Relaxed point defects in MgAl2GeN4 (I-42m)

Each is one defect in a periodic cell, named by the atoms that it adds and removes. Nearby atoms may have rearranged, and its site needn't be the most stable one. Unless it was free, the lattice is the bulk crystal's, which may come from another functional.

One interstitial Se atom (Al20Ge10Mg10N40Se, charge -2), loosely relaxed in r2SCAN:
81
Lattice="-4.5015 0 8.7155 -9.0029 4.5015 0 -6.7522 -6.7522 -4.3577" pbc="T T T"
N -7.976 -5.626 -3.188
N -10.046 -3.47 -3.198
Al -11.249 -4.539 -2.255
Al -6.805 -4.501 -2.274
Al -13.495 -2.197 -2.244
Al -8.993 -2.237 -2.23
Al -11.246 0.027 -2.199
N -12.278 -3.299 -1.464
N -12.271 1.329 -1.271
N -10.205 -5.718 -1.167
N -7.771 -3.273 -1.212
N -14.77 -1.202 -1.221
N -10.184 -1.2 -1.223
N -5.711 -1.184 -1.168
N -7.809 1.221 -1.153
Mg -13.838 0.37 -0.405
Mg -8.933 -4.517 -0.069
Ge -11.202 -2.444 -0.09
Mg -13.426 -4.379 0.038
Ge -15.776 -2.226 0.018
Ge -6.828 -2.171 -0.005
Mg -9.055 0.023 -0.017
Mg -4.502 -0.024 -0.014
Ge -11.241 2.267 -0.003
Ge -6.769 2.275 0.007
Se -12.395 -0.641 1.028
N -9.875 -3.26 1.077
N -12.345 -3.176 1.084
N -5.788 -3.219 1.139
N -3.312 -1.214 1.14
N -7.8 -1.076 1.14
N -5.698 1.175 1.087
N -7.806 3.379 1.095
N -14.913 -3.334 1.182
N -16.799 -1.153 1.157
N -10.075 1.347 1.159
Al -11.322 -4.304 2.064
Al -13.526 -2.444 2.213
Al -4.498 -2.26 2.171
Al -18.007 -2.166 2.208
Al -8.927 -2.179 2.171
Al -15.75 0.029 2.192
Al -2.263 -0.042 2.188
Al -6.727 0.057 2.184
Al -8.922 2.374 2.186
Al -11.029 0.336 2.405
N -10.067 -5.446 3.18
N -16.982 -3.412 3.247
N -7.904 -3.374 3.242
N -14.562 -1.046 3.241
N -5.543 -1.036 3.185
N -7.901 1.146 3.218
N -10.064 3.459 3.227
N -9.977 -0.963 3.251
N -12.423 1.197 3.355
N -12.435 -3.461 3.485
Mg -11.248 -6.69 4.293
Ge -9.003 -4.427 4.325
Ge -13.514 -4.54 4.421
Mg -15.765 -2.239 4.422
Mg -11.223 -2.181 4.37
Mg -6.714 -2.203 4.384
Ge -13.497 0.026 4.364
Ge -4.503 -0.002 4.373
Ge -8.924 0.099 4.386
Mg -11.215 2.353 4.486
N -10.037 -3.407 5.533
N -16.971 -0.965 5.48
N -12.437 -1.012 5.501
N -7.921 -0.985 5.493
N -5.549 0.956 5.513
N -14.533 1.09 5.513
N -10.06 1.052 5.536
N -12.429 3.505 5.562
Al -8.986 -2.147 6.463
Al -11.271 0.022 6.539
Al -6.729 0.021 6.548
Al -13.497 2.288 6.545
Al -9.06 2.25 6.592
N -5.693 -1.179 7.575
N -7.815 1.198 7.581

One interstitial Se atom (Al20Ge10Mg10N40Se, charge +2), loosely relaxed in r2SCAN:
81
Lattice="-4.5015 0 8.7155 -9.0029 4.5015 0 -6.7522 -6.7522 -4.3577" pbc="T T T"
Mg -15.756 -2.245 -4.319
N -8.03 -5.587 -3.219
N -10.054 -3.456 -3.146
N -12.476 -1.026 -3.089
Al -6.937 -4.526 -2.206
Al -13.53 -2.437 -2.208
Al -11.056 0.055 -2.2
Al -11.238 -4.524 -2.132
Al -8.991 -2.256 -2.149
Mg -13.484 0.018 -1.641
N -14.87 -1.371 -1.338
N -12.144 1.356 -1.344
N -10.187 -5.703 -1.108
N -12.305 -3.309 -1.101
N -7.805 -3.31 -1.084
N -10.175 -1.191 -1.11
N -5.683 -1.185 -1.109
N -7.795 1.181 -1.137
Ge -15.81 -2.302 0.034
Ge -11.227 -2.257 0.004
Ge -6.746 -2.224 0.011
Mg -8.967 0.004 0.048
Mg -4.487 0.013 0.047
Ge -6.74 2.208 0.002
Ge -11.228 2.271 -0.011
Mg -9.022 -4.504 0.066
Se -13.814 -0.298 0.646
N -10.208 1.191 1.141
N -7.825 3.233 1.115
N -14.721 -3.317 1.18
N -10.215 -3.264 1.201
N -16.819 -1.203 1.193
N -7.763 -1.216 1.195
N -3.301 -1.222 1.154
N -5.686 1.203 1.185
N -12.245 -1.253 1.339
N -5.744 -3.235 1.357
Al -11.265 -4.486 2.225
Al -18.011 -2.256 2.225
Al -8.986 -2.236 2.227
Al -6.726 0.015 2.224
Al -2.274 -0.028 2.209
Al -9.024 2.242 2.182
Al -13.575 -2.32 2.307
Al -4.439 -2.188 2.278
Al -15.807 -0.065 2.312
Al -11.18 0.046 2.255
N -12.429 1.04 3.23
N -7.949 1.081 3.204
N -10.093 3.408 3.231
N -10.056 -5.539 3.253
N -12.457 -3.466 3.283
N -16.953 -3.443 3.256
N -7.959 -3.443 3.283
N -14.576 -1.076 3.348
N -10.024 -1.043 3.258
N -5.527 -1.02 3.26
Ge -13.556 -4.514 4.381
Ge -9.019 -4.498 4.37
Mg -11.233 -2.253 4.396
Mg -6.718 -2.225 4.403
Ge -13.447 -0.014 4.392
Ge -4.486 0.026 4.414
Ge -8.986 0.061 4.366
Mg -11.267 2.25 4.416
Mg -6.76 2.239 4.406
Mg -15.783 -2.274 4.462
N -12.424 -1.076 5.55
N -7.906 -0.953 5.477
N -14.452 1.089 5.485
N -10.062 1.052 5.535
N -5.532 1.085 5.544
N -12.438 3.472 5.546
N -10.038 -3.462 5.628
Al -8.942 -2.055 6.511
Al -11.25 0.004 6.558
Al -6.719 0.038 6.567
Al -9.024 2.244 6.569
Al -13.471 2.285 6.574
N -5.666 -1.16 7.588
N -7.824 1.202 7.581

One interstitial Se atom (Al20Ge10Mg10N40Se, charge +4), loosely relaxed in r2SCAN:
81
Lattice="-4.5015 0 8.7155 -9.0029 4.5015 0 -6.7522 -6.7522 -4.3577" pbc="T T T"
N -7.992 -5.571 -3.228
N -10.056 -3.448 -3.176
N -12.463 -1.028 -3.119
Al -11.235 -4.528 -2.163
Al -6.935 -4.514 -2.183
Al -13.511 -2.434 -2.188
Al -9.004 -2.258 -2.172
Al -11.045 -0.005 -2.227
Mg -13.496 0.007 -1.749
N -12.168 1.333 -1.269
N -14.776 -1.27 -1.184
N -10.19 -5.694 -1.117
N -12.297 -3.329 -1.118
N -7.831 -3.301 -1.107
N -10.174 -1.191 -1.106
N -5.697 -1.178 -1.117
N -7.802 1.194 -1.14
Ge -11.225 -2.288 -0.04
Ge -6.78 -2.22 -0.039
Mg -8.95 0.002 0.04
Mg -4.493 0.034 0.03
Ge -6.741 2.227 -0.004
Ge -11.159 2.337 0.049
Mg -9.032 -4.498 0.059
Ge -15.781 -2.272 0.052
Se -13.094 0.4 0.735
N -7.822 3.27 1.12
N -14.719 -3.311 1.17
N -5.718 -3.336 1.234
N -10.232 -3.243 1.191
N -16.814 -1.199 1.174
N -12.34 -1.231 1.238
N -7.744 -1.232 1.187
N -3.29 -1.185 1.164
N -10.175 1.196 1.161
N -5.696 1.209 1.168
Al -11.27 -4.478 2.209
Al -18.009 -2.256 2.204
Al -8.98 -2.241 2.207
Al -6.727 0.025 2.206
Al -2.248 0.017 2.216
Al -8.984 2.264 2.2
Al -13.585 -2.328 2.27
Al -4.431 -2.11 2.32
Al -15.811 -0.074 2.259
Al -11.105 0.053 2.312
N -10.052 -5.53 3.22
N -16.96 -3.442 3.234
N -7.933 -3.439 3.239
N -12.437 1.045 3.233
N -7.941 1.071 3.209
N -10.048 3.455 3.22
N -12.454 -3.442 3.254
N -14.562 -1.056 3.255
N -10.009 -1.066 3.268
N -5.547 -1.009 3.258
Ge -9.003 -4.494 4.319
Mg -11.24 -6.732 4.366
Ge -13.54 -4.499 4.366
Mg -15.774 -2.275 4.405
Mg -11.248 -2.258 4.392
Mg -6.73 -2.223 4.381
Ge -13.476 -0.025 4.381
Ge -4.486 0.04 4.409
Ge -8.969 0.054 4.373
Mg -6.754 2.237 4.402
Mg -11.223 2.287 4.415
N -12.442 -1.063 5.534
N -7.9 -0.984 5.491
N -10.055 1.049 5.523
N -14.487 1.086 5.482
N -5.534 1.082 5.541
N -12.441 3.469 5.524
N -10.032 -3.46 5.602
Al -9.005 -2.036 6.482
Al -11.263 0.024 6.544
Al -13.462 2.275 6.549
Al -6.725 0.046 6.557
Al -9.019 2.246 6.565
N -5.672 -1.176 7.564
N -7.81 1.206 7.576

One interstitial Se atom (Al20Ge10Mg10N40Se, charge -1, atomic moments summing to 0.7 μB), loosely relaxed in r2SCAN:
81
Lattice="-4.5015 0 8.7155 -9.0029 4.5015 0 -6.7522 -6.7522 -4.3577" pbc="T T T"
N -7.959 -5.618 -3.179
N -10.039 -3.47 -3.203
Al -11.243 -4.557 -2.277
Al -6.781 -4.501 -2.254
Al -13.497 -2.202 -2.242
Al -8.972 -2.241 -2.244
Al -11.243 0.032 -2.199
N -12.271 -3.322 -1.458
N -10.198 -5.705 -1.173
N -7.764 -3.275 -1.206
N -14.756 -1.214 -1.201
N -10.167 -1.201 -1.237
N -5.705 -1.18 -1.172
N -12.267 1.312 -1.231
Mg -13.796 0.325 -0.356
Ge -11.133 -2.478 -0.174
Mg -8.917 -4.527 -0.071
Mg -13.466 -4.347 0.004
Ge -15.781 -2.235 0.025
Ge -6.801 -2.178 -0.01
Mg -9.047 0.023 -0.02
Mg -4.502 -0.02 -0.021
Ge -11.234 2.297 -0.011
Ge -6.78 2.272 0.002
N -9.905 -3.279 1.07
N -5.753 -3.223 1.149
N -12.372 -3.08 1.071
N -3.309 -1.2 1.141
N -7.795 -1.096 1.132
Se -12.361 -0.811 1.064
N -5.706 1.174 1.078
N -10.103 1.337 1.149
N -7.809 3.371 1.103
N -14.916 -3.353 1.19
N -16.794 -1.155 1.161
Al -11.305 -4.277 2.09
Al -18.015 -2.16 2.208
Al -8.927 -2.187 2.162
Al -4.503 -2.223 2.186
Al -15.745 0.028 2.194
Al -2.256 -0.035 2.19
Al -6.738 0.058 2.177
Al -8.94 2.365 2.184
Al -13.612 -2.482 2.287
Al -11.024 0.325 2.41
N -10.068 -5.433 3.184
N -16.995 -3.41 3.245
N -7.905 -3.378 3.232
N -14.576 -1.057 3.25
N -9.972 -0.977 3.245
N -5.549 -1.008 3.202
N -7.915 1.141 3.212
N -10.069 3.457 3.231
N -12.433 1.184 3.32
N -12.441 -3.463 3.47
Mg -11.24 -6.684 4.298
Ge -8.996 -4.427 4.332
Ge -13.506 -4.55 4.43
Mg -15.782 -2.244 4.433
Mg -11.217 -2.183 4.376
Mg -6.718 -2.2 4.376
Ge -13.501 0.024 4.359
Ge -4.507 0.043 4.371
Ge -8.929 0.091 4.388
Mg -11.238 2.353 4.479
N -10.028 -3.406 5.534
N -16.97 -0.969 5.492
N -12.436 -1.011 5.489
N -7.908 -0.977 5.502
N -10.071 1.049 5.528
N -14.538 1.09 5.506
N -5.549 1.066 5.501
N -12.455 3.526 5.553
Al -8.977 -2.152 6.478
Al -11.274 0.02 6.536
Al -6.723 0.062 6.539
Al -13.503 2.294 6.537
Al -9.082 2.239 6.595
N -5.692 -1.153 7.56
N -12.32 1.224 7.554
N -7.816 1.21 7.584

One interstitial Se atom (Al20Ge10Mg10N40Se, charge +3, atomic moments summing to 0.7 μB), relaxed in r2SCAN:
81
Lattice="-4.5015 0 8.7155 -9.0029 4.5015 0 -6.7522 -6.7522 -4.3577" pbc="T T T"
Mg -15.757 -2.247 -4.332
N -8.017 -5.591 -3.215
N -10.066 -3.461 -3.159
N -12.478 -1.042 -3.103
Al -6.953 -4.527 -2.181
Al -13.525 -2.452 -2.187
Al -11.06 0.009 -2.215
Al -11.245 -4.538 -2.143
Al -9.014 -2.268 -2.15
Mg -13.514 -0.007 -1.715
N -12.152 1.35 -1.34
N -14.829 -1.327 -1.235
N -10.196 -5.708 -1.105
N -12.31 -3.337 -1.102
N -7.838 -3.317 -1.088
N -10.196 -1.202 -1.095
N -5.702 -1.201 -1.104
N -7.808 1.178 -1.131
Ge -11.246 -2.29 -0.004
Ge -6.781 -2.243 -0.004
Mg -4.501 0.01 0.044
Ge -6.751 2.21 0.006
Ge -11.198 2.298 0.028
Mg -9.038 -4.513 0.075
Ge -15.799 -2.293 0.054
Mg -8.969 -0.009 0.051
Se -13.195 0.303 0.649
N -7.834 3.246 1.126
N -14.726 -3.318 1.182
N -10.234 -3.265 1.206
N -16.816 -1.21 1.19
N -7.765 -1.235 1.198
N -3.305 -1.21 1.168
N -10.198 1.182 1.16
N -5.701 1.196 1.181
N -5.756 -3.309 1.309
N -12.314 -1.268 1.306
Al -11.278 -4.494 2.223
Al -18.015 -2.266 2.22
Al -8.996 -2.245 2.225
Al -6.734 0.008 2.22
Al -2.271 -0.016 2.221
Al -9.012 2.241 2.197
Al -13.583 -2.335 2.288
Al -4.445 -2.174 2.31
Al -15.818 -0.073 2.285
Al -11.166 0.041 2.294
N -10.061 -5.545 3.238
N -7.952 1.066 3.212
N -10.072 3.427 3.234
N -16.965 -3.452 3.251
N -12.465 -3.466 3.274
N -7.955 -3.448 3.266
N -14.57 -1.069 3.276
N -10.029 -1.061 3.27
N -5.544 -1.027 3.263
N -12.43 1.043 3.272
Ge -9.02 -4.506 4.344
Ge -13.554 -4.517 4.38
Mg -15.781 -2.28 4.426
Mg -11.255 -2.264 4.398
Mg -6.733 -2.233 4.399
Ge -13.467 -0.027 4.39
Ge -8.989 0.05 4.374
Ge -4.496 0.021 4.416
Mg -6.767 2.226 4.411
Mg -11.248 2.262 4.432
N -7.913 -0.974 5.488
N -10.064 1.039 5.542
N -14.481 1.073 5.488
N -5.542 1.073 5.548
N -12.447 3.464 5.543
N -10.051 -3.473 5.614
N -12.45 -1.084 5.552
Al -8.99 -2.052 6.491
Al -11.268 0.001 6.559
Al -6.731 0.032 6.567
Al -9.029 2.236 6.576
Al -13.475 2.268 6.564
N -5.676 -1.177 7.58
N -7.825 1.194 7.586

One interstitial Se atom (Al40Ge20Mg20N80Se), loosely relaxed in r2SCAN:
161
Lattice="9.0029 4.5015 -8.7155 4.5015 -9.0029 -8.7155 -4.5015 9.0029 -8.7155" pbc="T T T"
N 7.916 3.447 -22.966
Ge 8.945 4.507 -21.828
Mg 6.753 6.753 -21.814
Mg 6.769 2.265 -21.739
N 7.933 5.561 -20.651
N 5.57 7.943 -20.652
N 7.949 1.027 -20.625
N 5.557 3.466 -20.616
Al 6.753 -0.015 -19.595
Al 11.228 -0.04 -19.604
Al 4.514 2.248 -19.601
Al 8.98 2.214 -19.6
Al 6.763 4.502 -19.601
Al 4.537 6.737 -19.62
Al 6.74 9.002 -19.601
N 7.798 -1.209 -18.558
N 5.71 1.195 -18.568
N 10.172 1.156 -18.576
N 3.316 3.29 -18.571
N 7.808 3.295 -18.569
N 5.718 5.695 -18.575
N 5.694 10.208 -18.569
Ge 2.327 6.671 -17.47
Ge 11.252 -2.25 -17.421
Ge 6.738 -2.25 -17.417
Mg 0.007 0.016 -17.412
Mg 4.501 0 -17.425
Mg 8.994 -0.016 -17.411
Ge 2.264 2.249 -17.417
Ge 6.762 2.238 -17.418
Mg 4.545 4.463 -17.439
Ge 6.752 6.753 -17.424
Mg 4.497 9.005 -17.417
N 7.791 -3.295 -16.27
N 12.303 -3.297 -16.27
N 1.193 -1.195 -16.261
N 5.692 -1.197 -16.257
N 10.203 -1.204 -16.268
N 3.31 1.195 -16.257
N 7.807 1.193 -16.26
N 1.211 3.296 -16.27
N 5.719 3.282 -16.261
N 3.367 5.632 -16.298
N 7.803 5.694 -16.288
N 5.699 7.81 -16.288
N 3.281 10.207 -16.302
Al 11.232 -4.508 -15.276
Al 9.02 2.257 -15.257
Al 4.497 6.761 -15.267
Al 4.481 11.247 -15.258
Al 4.494 -2.255 -15.234
Al 8.998 -2.255 -15.246
Al 2.246 -0.001 -15.237
Al 6.755 -0.001 -15.237
Al 0.004 2.256 -15.247
Al 4.507 2.253 -15.235
Al 2.257 4.5 -15.245
Al 6.762 4.501 -15.248
Al 2.242 9.028 -15.231
Al 6.741 9.004 -15.249
N 10.088 1.056 -14.25
N 5.559 5.575 -14.251
N 10.052 -3.454 -14.229
N 5.549 -3.445 -14.2
N 3.443 -1.053 -14.185
N 7.949 -1.054 -14.206
N 1.053 1.054 -14.207
N 5.558 1.052 -14.185
N 3.452 3.443 -14.201
N -1.048 3.455 -14.229
N 7.964 3.452 -14.222
N 1.043 5.533 -14.206
N 3.464 7.96 -14.217
N 5.537 10.053 -14.224
N 1.071 10.079 -14.102
Ge 4.51 -4.567 -13.108
Ge 9.011 -4.499 -13.065
Ge 4.5 -0.001 -13.07
Ge 9.06 -0.005 -13.112
Mg 6.772 2.273 -13.05
Ge -0.008 4.501 -13.065
Ge 4.491 4.564 -13.107
Mg 2.233 6.773 -13.091
Mg 6.751 6.752 -13.08
Ge 4.5 8.992 -13.065
Mg 2.229 -2.274 -13.05
Mg 6.751 -2.253 -13.043
Mg 2.25 2.252 -13.043
Ge 0.002 9.001 -13.016
N 3.423 -3.561 -11.986
N 0.946 -1.079 -11.986
N 8.055 1.079 -11.986
N 5.577 3.558 -11.984
N 5.571 -5.577 -11.935
N 7.963 -3.449 -11.913
N 1.04 3.45 -11.914
N -1.057 5.537 -11.9
N 3.431 5.575 -11.934
N 7.958 5.576 -11.922
N 1.055 7.939 -11.889
N 5.542 7.927 -11.923
N -1.053 10.066 -11.891
N 5.53 -1.033 -11.828
N 3.47 1.031 -11.828
Al 4.464 -2.439 -10.962
Al 2.071 -0.038 -10.961
Al 6.931 0.036 -10.962
Al 4.536 2.434 -10.961
Al 4.514 -6.752 -10.888
Al 6.778 -4.539 -10.911
Al -0.036 2.266 -10.905
Al 9.022 2.286 -10.884
Al 2.223 4.539 -10.91
Al 6.774 4.541 -10.888
Al -0.014 6.756 -10.886
Al 4.488 6.751 -10.887
Al -2.253 9.019 -10.883
N 3.123 -1.384 -10.155
Mg 4.501 -0.003 -10.205
N 5.879 1.379 -10.155
N 3.308 -5.707 -9.855
N 5.716 -3.345 -9.891
N 7.839 -1.211 -9.887
N 1.162 1.209 -9.886
N -1.217 3.307 -9.861
N 3.285 3.343 -9.89
N 7.83 3.345 -9.859
N 1.182 5.714 -9.855
N 5.693 5.706 -9.853
N -1.211 7.809 -9.853
N 5.706 -7.794 -9.843
Ge 2.252 -2.261 -8.75
Ge 2.171 2.332 -8.755
Ge 6.747 2.259 -8.75
Mg 4.516 -4.514 -8.702
Mg 0.001 -0.004 -8.7
Mg -0.047 4.54 -8.724
Mg 4.485 4.513 -8.702
Ge -2.263 6.765 -8.704
Se 4.489 0.009 -7.873
N 3.315 -3.294 -7.593
N 1.218 -1.204 -7.586
N 5.685 3.294 -7.593
N 1.132 3.373 -7.583
N -1.219 5.721 -7.547
N 5.929 -1.43 -7.444
N 3.065 1.436 -7.434
Al 2.271 -4.495 -6.559
Al 0.002 2.244 -6.553
Al 4.48 -2.25 -6.513
Al 2.254 -0.027 -6.51
Al 4.522 2.252 -6.509
Al 2.243 4.504 -6.53
N 1.033 1.044 -5.5
N -1.061 3.427 -5.536
N 3.457 3.473 -5.489
N 3.429 -1.077 -5.386
Mg 2.268 2.229 -4.376
Mg 2.232 -2.265 -4.307
Ge 0 0.01 -4.348
N 1.051 -1.028 -3.192

One interstitial Se atom (Al40Ge20Mg20N80Se, charge +1, atomic moments summing to 0.7 μB), relaxed in r2SCAN:
161
Lattice="9.0029 4.5015 -8.7155 4.5015 -9.0029 -8.7155 -4.5015 9.0029 -8.7155" pbc="T T T"
N 7.915 3.443 -22.968
Mg 6.753 2.254 -21.765
Ge 8.944 4.503 -21.827
Mg 6.753 6.749 -21.802
N 7.937 1.029 -20.639
N 5.554 3.458 -20.626
N 7.938 5.555 -20.642
N 5.568 7.944 -20.642
Al 6.751 -0.013 -19.595
Al 11.229 -0.04 -19.605
Al 8.971 2.214 -19.605
Al 4.511 2.252 -19.596
Al 6.757 4.496 -19.6
Al 4.533 6.741 -19.611
Al 6.748 9.001 -19.597
N 7.797 -1.208 -18.564
N 5.707 1.195 -18.57
N 10.171 1.16 -18.58
N 3.314 3.298 -18.565
N 7.803 3.292 -18.571
N 5.711 5.695 -18.571
N 5.701 10.21 -18.572
Ge 2.303 6.703 -17.464
Ge 6.742 -2.247 -17.418
Ge 11.253 -2.25 -17.423
Mg 0.015 0.019 -17.414
Mg 4.503 0 -17.423
Mg 8.992 -0.017 -17.413
Ge 2.264 2.248 -17.415
Ge 6.755 2.239 -17.419
Mg 4.527 4.481 -17.425
Mg 8.993 4.489 -17.415
Ge 6.754 6.75 -17.423
Mg 4.512 9.012 -17.419
N 7.794 -3.296 -16.27
N 12.305 -3.297 -16.273
N 1.199 -1.198 -16.267
N 5.695 -1.197 -16.259
N 10.202 -1.207 -16.271
N 3.31 1.196 -16.257
N 7.803 1.194 -16.264
N 1.21 3.295 -16.269
N 5.712 3.291 -16.264
N 3.325 5.672 -16.286
N 7.804 5.693 -16.286
N 5.701 7.808 -16.289
N 3.283 10.206 -16.305
Al 11.238 -4.5 -15.274
Al 9.011 2.249 -15.253
Al 4.505 6.765 -15.262
Al 6.746 9.002 -15.254
Al 4.489 11.252 -15.26
Al 4.497 -2.256 -15.241
Al 8.999 -2.253 -15.246
Al 2.245 -0.001 -15.242
Al 6.758 -0.001 -15.241
Al 0.004 2.251 -15.246
Al 4.508 2.255 -15.24
Al 2.248 4.494 -15.239
Al 6.761 4.5 -15.249
Al 2.295 9.03 -15.209
N 5.557 5.574 -14.253
N 10.052 -3.453 -14.226
N 5.549 -3.445 -14.204
N 3.443 -1.056 -14.194
N 7.952 -1.053 -14.205
N 1.051 1.049 -14.207
N 5.561 1.054 -14.192
N 10.089 1.054 -14.247
N -1.048 3.448 -14.222
N 3.454 3.447 -14.206
N 7.965 3.453 -14.222
N 1.044 5.523 -14.192
N 3.471 7.953 -14.208
N 5.538 10.049 -14.23
N 1.047 10.054 -14.187
Ge 4.511 -4.562 -13.108
Ge 9.01 -4.487 -13.056
Mg 2.229 -2.274 -13.061
Ge 4.501 -0.001 -13.091
Ge 9.061 -0.006 -13.109
Mg 2.251 2.25 -13.052
Mg 6.774 2.272 -13.056
Ge -0.008 4.484 -13.052
Ge 8.997 4.509 -13.058
Ge 4.494 4.561 -13.108
Mg 2.24 6.763 -13.08
Mg 6.753 6.752 -13.082
Ge 4.509 8.995 -13.06
Mg 6.753 -2.25 -13.05
Ge -0.002 8.997 -13.027
N 3.42 -3.554 -11.987
N 0.949 -1.085 -11.986
N 8.057 1.084 -11.985
N 5.584 3.556 -11.986
N 5.569 -5.564 -11.927
N 7.958 -3.441 -11.905
N 1.049 3.438 -11.905
N -1.05 5.536 -11.9
N 3.436 5.565 -11.927
N 7.961 5.579 -11.922
N 1.055 7.943 -11.902
N 5.544 7.927 -11.923
N -1.045 10.068 -11.903
N 5.533 -1.032 -11.836
N 3.47 1.032 -11.837
Al 4.466 -2.442 -10.965
Al 2.065 -0.039 -10.966
Al 6.94 0.045 -10.962
Al 4.544 2.442 -10.962
Al 4.514 -6.749 -10.887
Al 6.775 -4.529 -10.901
Al -0.029 2.258 -10.895
Al 9.031 2.288 -10.885
Al 2.229 4.531 -10.901
Al 6.778 4.544 -10.89
Al 4.491 6.75 -10.886
Al -0.008 6.754 -10.884
Al -2.246 9.019 -10.884
Mg 4.508 0.008 -10.299
N 3.131 -1.375 -10.137
N 5.873 1.374 -10.133
N 3.307 -5.706 -9.856
N 5.707 -3.328 -9.872
N 7.829 -1.199 -9.872
N 1.178 1.197 -9.867
N -1.207 3.302 -9.855
N 3.298 3.331 -9.876
N 7.834 3.346 -9.861
N 1.189 5.709 -9.852
N 5.698 5.706 -9.855
N -1.203 7.81 -9.857
N 5.712 -7.792 -9.849
Ge 6.758 2.27 -8.751
Mg 4.51 -4.522 -8.7
Ge 2.241 -2.272 -8.739
Ge 2.204 2.306 -8.75
Mg -0.025 4.521 -8.714
Mg 4.492 4.523 -8.703
Ge -2.252 6.763 -8.707
Se 4.39 -0.107 -7.945
N 3.31 -3.306 -7.586
N 1.207 -1.209 -7.581
N 1.176 3.331 -7.572
N 5.687 3.294 -7.592
N -1.209 5.713 -7.553
N 5.877 -1.375 -7.399
N 3.128 1.381 -7.398
Al 2.265 -4.508 -6.552
Al 4.459 -2.296 -6.475
Al 2.214 -0.047 -6.477
Al 0 2.236 -6.548
Al 4.523 2.303 -6.488
Al 2.249 4.512 -6.526
N 1.032 1.047 -5.491
N -1.055 3.428 -5.539
N 3.452 3.482 -5.479
N 3.431 -1.076 -5.405
Mg 2.262 2.239 -4.363
Mg 2.232 -2.272 -4.303
N 1.058 -1.026 -3.196
